Relaxed structures: GaAs/In0.125Ga0.875As0.375P0.625 on GaAs(001)

Each layer is strained to the substrate's lattice, and an alloy is one quasirandom cell.

Bulk In0.125Ga0.875As0.375P0.625, strained in its (001) plane (6 As, 14 Ga, 2 In and 10 P atoms), relaxed in r2SCAN+rVV10:
32
Lattice="7.9917 0 0 0 7.9917 0 0 0 11.0048" pbc="T T T"
In 4.046 0.042 0.699
Ga 7.94 0.05 0.709
Ga 7.988 3.948 0.757
In 3.996 3.956 0.753
As 1.91 0.012 2.168
P 6.087 0.014 2.173
P 1.903 3.981 2.173
P 6.088 3.983 2.173
Ga 1.968 2.047 3.534
Ga 6.032 2 3.49
Ga 1.965 5.943 3.513
Ga 6.034 5.992 3.472
P 4.013 2.011 4.792
P 7.98 2.01 4.842
P 4.012 5.979 4.789
P 7.98 5.981 4.842
Ga 4 0.005 6.104
Ga 7.989 0.006 6.113
Ga 4.048 3.99 6.147
Ga 7.941 3.988 6.152
As 1.984 0.016 7.516
As 6.007 0.013 7.52
As 1.983 3.982 7.511
P 6.01 3.98 7.513
Ga 6.031 5.939 8.843
Ga 6.022 2.051 8.915
Ga 1.955 5.991 8.888
Ga 1.962 2.004 8.958
P 4.006 2.018 10.165
As 4.007 5.976 10.169
P 7.974 2.015 10.34
As 7.974 5.98 10.347

A superlattice of the two layers (31 As, 44 Ga, 4 In and 17 P atoms), relaxed in r2SCAN:
96
Lattice="7.9917 0 0 0 7.9917 0 0 0 33.459" pbc="T T T"
Ga 4.007 4 0.669
Ga 7.984 4 0.727
Ga 0.001 7.987 0.712
Ga 3.997 7.986 0.652
As 2.013 4 2.098
As 5.981 4 2.116
As 2.013 7.987 2.095
As 5.98 7.987 2.097
Ga 2.005 1.997 3.503
Ga 5.987 1.994 3.511
Ga 2.006 5.994 3.512
Ga 5.987 5.998 3.52
As 0.002 1.996 4.916
As 3.994 1.996 4.926
As 0.002 5.995 4.922
As 3.994 5.995 4.932
Ga 0.001 0.001 6.337
Ga 3.995 0.001 6.338
Ga 0 3.995 6.336
Ga 3.995 3.994 6.336
As 5.99 0.001 7.75
As 5.99 3.995 7.75
As 2.001 0.001 7.75
As 2.001 3.995 7.75
Ga 2.005 1.997 9.164
Ga 5.986 1.998 9.165
Ga 2.005 5.995 9.163
Ga 5.986 5.994 9.164
As 0.001 1.997 10.557
As 3.994 1.997 10.596
As 0 5.995 10.556
As 3.994 5.995 10.595
Ga 3.996 0 12.02
Ga 7.991 0 11.963
Ga 0.003 3.996 11.957
Ga 3.992 3.996 12.016
As 1.966 0 13.405
As 6.024 0.001 13.405
As 1.965 3.996 13.404
As 6.025 3.995 13.388
Ga 1.948 1.998 14.821
Ga 6.041 2.007 14.81
Ga 1.947 5.995 14.82
Ga 6.042 5.985 14.807
As 3.999 2.009 16.118
As 4 5.984 16.113
As 7.984 2.005 16.32
As 7.984 5.987 16.317
In 4.035 7.989 17.717
Ga 7.95 7.991 17.745
In 3.996 3.999 17.752
Ga 7.989 3.998 17.775
P 1.909 4 19.186
P 6.084 3.999 19.183
As 1.914 7.989 19.202
P 6.082 7.989 19.189
Ga 6.03 2.001 20.49
Ga 1.97 2.053 20.54
Ga 6.031 5.991 20.503
Ga 1.968 5.94 20.553
P 4.014 2.014 21.803
P 7.979 2.013 21.847
P 4.013 5.978 21.821
P 7.979 5.979 21.87
Ga 4 0.009 23.122
Ga 7.989 0.011 23.128
Ga 4.049 3.987 23.169
Ga 7.94 3.985 23.173
As 1.984 0.019 24.534
As 6.008 0.017 24.537
As 1.983 3.979 24.532
P 6.009 3.977 24.533
Ga 6.02 2.05 25.935
Ga 6.03 5.939 25.858
Ga 1.956 5.992 25.906
Ga 1.964 2.003 25.979
P 4.007 2.019 27.188
As 4.009 5.976 27.19
P 7.973 2.015 27.356
As 7.972 5.979 27.362
In 4.053 0.043 28.725
Ga 7.938 0.051 28.725
Ga 7.987 3.946 28.778
In 3.996 3.956 28.783
As 1.906 0.012 30.176
P 6.095 0.017 30.201
P 1.898 3.977 30.198
P 6.093 3.978 30.2
Ga 6.04 2 31.527
Ga 1.958 5.95 31.522
Ga 6.042 5.991 31.492
Ga 1.96 2.035 31.552
P 4.005 2.005 32.805
P 4.006 5.985 32.781
P 7.989 2.004 32.892
P 7.988 5.986 32.869
